Relaxed structures from a DFT study of the reaction MoF6* → MoF5* + F* on Mo(110) precovered with 10.7 F per nm²

They can include metastable forms and reference structures, such as a clean host or a free molecule. Learned potentials proposed many of the starting structures, and made any amorphous part.

A slab (F12Mo64), relaxed in rev-vdW-DF2 with the first 32 atoms held:
76
Lattice="10.9074 0 0 -3.6358 10.2836 0 0 0 25" pbc="T T F"
Mo 0 0 6
Mo 2.727 0 6
Mo 5.454 0 6
Mo 8.181 0 6
Mo -0.909 2.571 6
Mo 1.818 2.571 6
Mo 4.545 2.571 6
Mo 7.272 2.571 6
Mo -1.818 5.142 6
Mo 0.909 5.142 6
Mo 3.636 5.142 6
Mo 6.363 5.142 6
Mo -2.727 7.713 6
Mo 0 7.713 6
Mo 2.727 7.713 6
Mo 5.454 7.713 6
Mo 0.909 1.285 8.226
Mo 3.636 1.285 8.226
Mo 6.363 1.285 8.226
Mo 9.089 1.285 8.226
Mo 0 3.856 8.226
Mo 2.727 3.856 8.226
Mo 5.454 3.856 8.226
Mo 8.181 3.856 8.226
Mo -0.909 6.427 8.226
Mo 1.818 6.427 8.226
Mo 4.545 6.427 8.226
Mo 7.272 6.427 8.226
Mo -1.818 8.998 8.226
Mo 0.909 8.998 8.226
Mo 3.636 8.998 8.226
Mo 6.363 8.998 8.226
Mo 10.898 0.006 10.416
Mo 9.993 2.575 10.41
Mo 3.641 5.114 10.416
Mo 9.077 5.139 10.426
Mo 2.743 7.683 10.42
Mo 8.165 7.719 10.408
Mo 1.818 2.554 10.456
Mo 4.56 2.586 10.457
Mo 7.285 2.564 10.545
Mo 0.894 5.127 10.465
Mo 6.36 5.15 10.523
Mo 0.001 7.696 10.467
Mo 5.458 7.719 10.547
Mo -0.889 10.281 10.488
Mo 1.828 10.258 10.476
Mo 4.562 10.281 10.555
Mo 3.702 1.162 12.629
Mo 6.304 1.322 12.643
Mo 0.834 1.409 12.578
Mo 2.878 3.739 12.6
Mo -0.01 3.949 12.596
Mo 8.275 3.855 12.636
Mo 1.879 6.331 12.583
Mo -0.972 6.495 12.614
Mo -1.872 9.056 12.59
Mo 5.313 3.868 12.725
Mo 4.38 6.394 12.677
Mo 7.407 6.456 12.693
Mo 1.077 8.836 12.678
Mo 3.506 8.97 12.723
Mo 6.561 9.017 12.749
Mo 9.278 1.329 12.759
F 2.007 0.447 14.03
F 1.296 3.085 14.058
F 7.053 4.852 14.074
F 0.339 5.619 14.063
F -0.692 8.114 14.07
F 4.522 0.009 14.208
F 7.225 0.202 14.157
F 5.819 2.574 14.281
F 8.702 2.599 14.301
F 6.845 7.592 14.315
F 4.282 7.758 14.261
F 6.116 10.255 14.336
